Relaxed structures from a DFT study of CH3NCHC adsorbed on Co/Si-terminated CoSi(100)

They can include metastable forms and reference structures, such as a clean host or a free molecule. Learned potentials proposed many of the starting structures, and made any amorphous part.

A slab (C3Co48H4NSi48), relaxed in rev-vdW-DF2 with the first 48 atoms held:
104
Lattice="12.4992 0 0 -3.1248 9.3744 0 0 0 25" pbc="T T F"
Co 0 2.219 6
Co 6.25 2.219 6
Co 3.125 5.344 6
Co 9.374 5.344 6
Co 0 8.469 6
Co 6.25 8.469 6
Si 0.983 0 6.055
Si 7.232 0 6.055
Si 4.107 3.125 6.055
Si 10.357 3.125 6.055
Si 0.983 6.25 6.055
Si 7.232 6.25 6.055
Si 4.687 0.58 6.874
Si 10.937 0.58 6.874
Co 2.468 1.562 6.929
Co 8.718 1.562 6.929
Si 1.562 3.704 6.874
Si 7.812 3.704 6.874
Co -0.657 4.687 6.929
Co 5.593 4.687 6.929
Si -1.562 6.829 6.874
Si 4.687 6.829 6.874
Co 2.468 7.812 6.929
Co 8.718 7.812 6.929
Co 4.687 2.468 8.21
Co 10.937 2.468 8.21
Co 1.562 5.593 8.21
Co 7.812 5.593 8.21
Co -1.562 8.718 8.21
Co 4.687 8.718 8.21
Si 0.58 1.562 8.264
Si 6.829 1.562 8.264
Si 3.704 4.687 8.264
Si 9.954 4.687 8.264
Si 0.58 7.812 8.264
Si 6.829 7.812 8.264
Co 5.344 0 9.139
Co 11.594 0 9.139
Si 3.125 0.983 9.084
Si 9.374 0.983 9.084
Co 2.219 3.125 9.139
Co 8.469 3.125 9.139
Si 0 4.107 9.084
Si 6.25 4.107 9.084
Co -0.906 6.25 9.139
Co 5.344 6.25 9.139
Si 3.125 7.232 9.084
Si 9.374 7.232 9.084
Co 0.016 2.213 10.433
Co 6.26 2.217 10.428
Co 3.128 5.336 10.426
Co 9.385 5.354 10.433
Co 0.023 8.461 10.41
Co 6.254 8.463 10.418
Si -2.127 9.35 10.448
Si 7.234 0.001 10.496
Si 4.107 3.126 10.492
Si 10.362 3.14 10.505
Si 0.986 6.248 10.485
Si 7.229 6.252 10.504
Si 4.698 0.573 11.301
Si 10.932 0.562 11.303
Co 2.501 1.535 11.286
Co 8.74 1.543 11.303
Si 1.549 3.698 11.337
Si 7.816 3.699 11.304
Co -0.646 4.681 11.335
Co 5.601 4.658 11.312
Si -1.562 6.825 11.293
Si 4.688 6.815 11.302
Co 2.487 7.787 11.305
Co 8.712 7.819 11.34
Si 0.619 1.438 12.641
Co 11.002 2.438 12.615
Co 4.718 2.488 12.619
Co 1.619 5.643 12.614
Co 7.85 5.609 12.624
Co -1.509 8.736 12.574
Co 4.74 8.736 12.616
Si 6.86 1.56 12.848
Si 3.706 4.642 12.844
Si 0.618 7.831 12.831
Si 9.994 4.699 12.892
Si 6.858 7.786 12.872
Co 8.469 3.08 13.409
Co 5.322 6.186 13.401
Co -0.959 6.323 13.439
Co 2.225 9.331 13.399
Si 3.225 0.93 13.481
Si 9.432 0.949 13.451
Co 2.186 3.035 13.454
Si 6.345 4.063 13.468
Si 3.223 7.199 13.472
Si 9.436 7.202 13.483
Co 8.467 9.288 13.528
Si 0.066 4.383 13.607
C 0.14 2.621 14.086
N 11.964 0.667 15.277
C -0.118 1.903 15.314
H 0.055 2.383 16.29
H 9.307 8.421 16.521
C 8.646 9.302 16.516
H 7.609 8.94 16.573
H 11.989 0.552 17.397

A slab (C3Co48H4NSi48), relaxed in rev-vdW-DF2 with the first 48 atoms held:
104
Lattice="12.4992 0 0 -3.1248 9.3744 0 0 0 25" pbc="T T F"
Co 0 2.219 6
Co 6.25 2.219 6
Co 3.125 5.344 6
Co 9.374 5.344 6
Co 0 8.469 6
Co 6.25 8.469 6
Si 0.983 0 6.055
Si 7.232 0 6.055
Si 4.107 3.125 6.055
Si 10.357 3.125 6.055
Si 0.983 6.25 6.055
Si 7.232 6.25 6.055
Si 4.687 0.58 6.874
Si 10.937 0.58 6.874
Co 2.468 1.562 6.929
Co 8.718 1.562 6.929
Si 1.562 3.704 6.874
Si 7.812 3.704 6.874
Co -0.657 4.687 6.929
Co 5.593 4.687 6.929
Si -1.562 6.829 6.874
Si 4.687 6.829 6.874
Co 2.468 7.812 6.929
Co 8.718 7.812 6.929
Co 4.687 2.468 8.21
Co 10.937 2.468 8.21
Co 1.562 5.593 8.21
Co 7.812 5.593 8.21
Co -1.562 8.718 8.21
Co 4.687 8.718 8.21
Si 0.58 1.562 8.264
Si 6.829 1.562 8.264
Si 3.704 4.687 8.264
Si 9.954 4.687 8.264
Si 0.58 7.812 8.264
Si 6.829 7.812 8.264
Co 5.344 0 9.139
Co 11.594 0 9.139
Si 3.125 0.983 9.084
Si 9.374 0.983 9.084
Co 2.219 3.125 9.139
Co 8.469 3.125 9.139
Si 0 4.107 9.084
Si 6.25 4.107 9.084
Co -0.906 6.25 9.139
Co 5.344 6.25 9.139
Si 3.125 7.232 9.084
Si 9.374 7.232 9.084
Co 0.008 2.209 10.425
Co 6.265 2.238 10.432
Co 3.124 5.332 10.417
Co 9.392 5.34 10.43
Co 0.017 8.462 10.423
Co 6.26 8.463 10.42
Si 7.23 0.011 10.482
Si 4.106 3.127 10.499
Si 10.358 3.123 10.496
Si 0.982 6.24 10.496
Si 7.244 6.254 10.491
Si -2.139 9.368 10.495
Si 4.69 0.571 11.301
Si 10.944 0.57 11.308
Co 2.479 1.526 11.316
Co 8.724 1.556 11.299
Si 1.569 3.682 11.302
Si 7.825 3.717 11.315
Co -0.633 4.648 11.312
Co 5.593 4.686 11.347
Si -1.54 6.816 11.292
Si 4.669 6.801 11.318
Co 2.481 7.787 11.301
Co 8.77 7.803 11.304
Co 4.726 2.479 12.613
Co 10.964 2.462 12.617
Co 1.618 5.6 12.619
Co 7.87 5.662 12.617
Co -1.505 8.727 12.622
Co 4.71 8.736 12.588
Si 6.791 7.807 12.688
Si 0.577 1.497 12.848
Si 0.622 7.799 12.844
Si 6.868 1.552 12.855
Si 3.73 4.649 12.864
Si 10.007 4.663 12.863
Co 2.197 3.047 13.406
Co 8.456 3.097 13.422
Co -0.867 6.179 13.401
Co 2.221 9.327 13.408
Si 3.223 0.931 13.476
Si 9.402 0.963 13.485
Si 0.094 4.038 13.465
Si 6.35 4.055 13.471
Co 5.33 6.149 13.528
Si 3.191 7.207 13.455
Si 9.608 7.173 13.546
Co 8.365 9.305 13.475
C 7.902 7.322 14.215
N 5.95 6.548 15.333
C 7.154 7.044 15.417
H 7.579 7.276 16.406
C 5.16 6.344 16.537
H 4.255 6.969 16.486
H 4.836 5.294 16.591
H 5.727 6.602 17.445
